Relaxed structures from a DFT study of these cases:
- an O vacancy with added S near the interface of amorphous HfO2 on amorphous InGa3Zn2O8
- an O vacancy near the interface of amorphous HfO2 on amorphous InGa3Zn2O8

They can include metastable forms and reference structures, such as a clean host or a free molecule. Learned potentials proposed many of the starting structures, and made any amorphous part.

A periodic cell (Ga30Hf40In10O160Zn20), relaxed in r2SCAN:
260
Lattice="11 0 0 0 11 0 0 0 25.96" pbc="T T T"
Ga 0.855 4.856 0.207
O 0.6 1.306 0.392
Ga 1.824 9.306 0.559
O 4.515 5.722 0.653
O 0.672 7.887 0.698
O 4.324 10.964 0.663
O 10.233 5.799 0.93
O 3.49 8.442 0.902
Zn 4.761 1.882 1.002
In 9.712 2.431 1.138
O 7.627 9.951 1.32
O 1.816 5.492 1.693
O 7.199 5.856 1.657
Zn 7.262 0.843 1.76
Zn 7.088 7.952 1.818
In 9.729 9.839 1.869
O 0.964 10.294 1.894
Ga 1.369 1.266 2.143
O 3.127 2.003 2.148
O 6.214 2.572 2.143
Zn 5.799 4.528 2.107
Ga 4.533 9.753 2.124
Ga 0.462 6.753 2.272
O 9.088 7.791 2.287
O 0.57 3.026 2.403
In 3.451 6.769 2.441
O 9.289 0.85 2.5
O 8.808 3.673 2.576
Ga 8.86 5.538 2.559
Zn 2.619 3.821 2.674
O 5.269 8.047 2.84
O 5.751 0.027 3.04
O 1.649 7.841 3.157
O 4.271 4.875 3.274
O 3.29 10.153 3.417
O 10.543 5.75 3.556
Zn 4.032 0.986 3.687
Zn 7.518 2.779 3.718
Ga 1.452 9.655 3.709
Ga 0.206 4.056 3.943
O 1.136 0.714 4.02
O 10.278 9.636 4.017
O 8.071 6.074 4.253
O 1.946 4.361 4.544
In 9.05 7.927 4.482
Ga 6.72 10.62 4.54
In 10.045 0.778 4.551
O 3.547 6.915 4.744
Ga 5.488 7.788 4.722
O 7.099 8.844 4.706
O 7.966 0.996 4.97
O 10.264 2.916 5.036
O 6.489 3.64 5.056
Ga 3.619 5.049 5.061
O 3.648 1.957 5.237
Ga 7.263 5.18 5.631
O 1.64 9.36 5.578
O 5.828 6.325 5.807
In 1.902 1.12 5.999
Ga 2.758 8.009 6.014
O 5.868 0.181 6.067
Zn 5.042 2.829 6.146
O 4.555 8.652 6.32
O 9.812 7.816 6.406
O 10.823 0.316 6.591
Zn 10.993 9.312 6.636
Ga 10.467 3.257 6.833
Ga 7.456 1.077 6.858
O 3.749 4.543 6.886
O 10.922 5.022 7.052
O 8.237 5.073 7.217
Ga 4.717 10.304 7.161
O 1.195 2.668 7.283
Zn 1.8 5.114 7.352
Ga 9.632 6.311 7.42
O 3.023 10.985 7.447
O 6.278 2.348 7.533
O 2.076 7.193 7.503
Zn 5.484 7.214 7.472
O 9.118 2.215 7.592
O 8.327 10.628 7.784
Ga 9.902 0.55 8.302
O 7.147 7.645 8.352
O 0.355 9.752 8.655
O 5.691 10.306 8.715
In 7.701 3.506 8.778
Ga 4.278 4.569 8.828
Ga 7.391 9.381 8.889
Ga 2.172 10.215 8.908
Zn 1.913 2.278 8.961
O 4.465 6.591 9.03
O 10.1 6.863 9.148
Zn 5.484 1.389 9.215
O 3.867 2.731 9.229
O 2.369 5.251 9.345
Ga 2.68 7.242 9.3
O 6.072 4.653 9.387
O 3.41 9.02 9.546
O 7.343 1.591 9.656
Ga 10.678 8.528 9.902
O 2.101 0.602 10.073
O 9.276 3.986 10.109
In 6.368 6.634 10.12
O 9.952 0.942 10.183
O 8.94 9.185 10.229
Ga 9.655 5.731 10.518
O 1.278 7.775 10.599
O 1.12 2.849 10.686
O 6.423 8.803 10.705
Ga 4.763 9.759 10.707
Ga 1.758 4.531 10.933
O 4.979 0.567 10.969
Ga 8.236 0.962 11.018
Zn 0.585 0.456 11.238
In 3.49 1.93 11.285
O 8.131 6.34 11.326
O 0.174 5.29 11.55
O 3.468 4.07 11.602
In 10.214 3.057 11.763
Ga 7.967 8.962 11.792
O 6.843 3.157 11.987
O 5.496 6.26 12.115
O 0.218 9.718 12.052
Zn 7.204 5.01 12.438
O 4.291 9.114 12.408
O 7.952 10.775 12.404
O 7.93 2.272 12.467
Ga 1.181 8.147 12.499
Ga 3.952 5.449 12.635
O 2.748 0.913 12.948
O 10.852 1.425 12.924
O 2.385 6.509 12.928
O 10.647 7.355 13.235
Zn 5.661 7.963 13.205
O 1.382 3.744 13.386
O 7.59 8.217 13.386
O 9.661 4.215 13.515
Zn 10.349 10.534 13.542
Hf 0.291 5.465 13.68
Zn 3.368 10.183 13.656
Hf 7.443 0.882 14.201
Hf 1.558 1.965 14.151
O 6.998 4.809 14.344
O 1.965 8.665 14.255
O 4.158 5.259 14.489
Zn 8.986 7.567 14.472
O 5.808 2.12 14.871
Hf 3.099 7.074 14.936
O 8.992 10.799 14.921
O 4.956 7.942 15.049
O 0.648 0.094 15.099
O 6.151 10.635 15.23
O 8.579 2.243 15.308
Hf 8.67 4.271 15.34
O 9.849 5.977 15.262
O 3.222 2.343 15.409
Hf 5.421 4.01 15.417
O 1.486 5.788 15.384
O 3.276 10.527 15.581
O 0.62 2.516 15.969
Hf 4.644 0.858 16.196
Hf 10.093 1.113 16.174
O 7.903 7.844 16.246
Hf 1.437 9.592 16.279
Hf 6.177 8.944 16.431
O 7.014 4.563 16.741
O 2.695 7.878 16.731
O 10.885 8.028 16.666
Hf 0.168 5.998 16.897
O 9.912 4.339 17.066
Hf 2.279 3.026 17.151
O 4.426 3.903 17.185
O 10.406 10.472 17.382
O 6.055 1.374 17.635
O 5.452 7.419 17.732
Hf 9.193 8.672 17.716
O 4.959 9.949 17.808
O 3.559 1.628 17.894
O 1.688 4.8 17.924
O 7.584 9.896 17.873
O 9.552 1.784 18.009
O 2.179 10.138 18.011
Hf 6.804 6.022 18.074
Hf 3.581 8.312 18.517
O 1.188 2.07 18.625
Hf 5.283 2.91 18.85
O 8.396 7.002 18.757
Hf 10.387 3.513 18.903
O 10.775 5.927 18.926
O 1.639 7.775 19.209
Hf 6.471 0.098 19.272
Hf 10.057 0.274 19.341
Hf 2.716 0.563 19.438
O 5.941 4.911 19.385
O 10.108 9.023 19.494
O 3.708 6.464 19.564
O 6.961 2.241 19.844
O 8.792 4.418 19.809
Hf 1.709 5.808 19.865
O 4.711 1.036 20.041
O 3.36 9.6 20.178
O 8.309 10.943 20.265
O 0.822 10.958 20.291
O 4.138 3.475 20.419
O 9.947 2.054 20.497
O 0.672 4.034 20.458
Hf 9.473 6.29 20.475
Hf 0.902 8.923 20.681
O 6.176 9.733 20.905
O 2.431 1.677 21.214
Hf 4.63 5.355 21.159
Hf 7.765 3.322 21.348
O 0.298 6.892 21.297
O 8.226 7.618 21.379
Hf 0.603 2.295 21.602
O 2.585 5.665 21.704
Hf 8.123 9.598 21.846
O 6.579 4.904 21.865
O 5.293 7.191 21.945
Hf 4.429 9.111 21.92
O 10.286 9.552 21.988
Hf 4.271 2.078 22.07
O 9.038 5.267 22.221
O 2.301 8.488 22.184
O 6.287 2.212 22.5
O 4.29 0.02 22.557
O 4.215 4.035 22.892
Hf 7.181 6.62 22.884
O 8.741 2.727 23.036
Hf 1.632 6.79 23.109
O 0.491 3.466 23.192
O 0.45 0.929 23.265
O 7.165 8.665 23.452
O 8.661 10.712 23.533
Hf 10.666 10.171 23.838
Hf 9.641 4.358 23.954
O 0.28 8.207 23.959
O 4.308 8.943 24.034
O 3.186 1.738 24.062
Hf 7.129 2.162 24.435
O 5.824 5.952 24.408
O 3.128 6.384 24.367
O 0.306 5.781 24.491
O 8.59 6.39 24.502
Hf 3.918 10.875 24.596
O 6.073 0.292 24.672
Hf 1.274 2.184 24.712
Hf 4.142 4.473 24.83
O 1.916 10.275 24.962
O 8.027 3.883 25.132
Hf 7.475 9.939 25.172
O 5.418 2.986 25.385
Hf 10.175 7.342 25.416
Hf 4.661 7.448 25.364
O 2.326 3.839 25.491
O 10.675 3.476 25.564
O 9.585 9.366 25.554
Zn 7.217 5.501 25.765
O 8.222 1.217 25.888
O 6.38 8.281 25.92
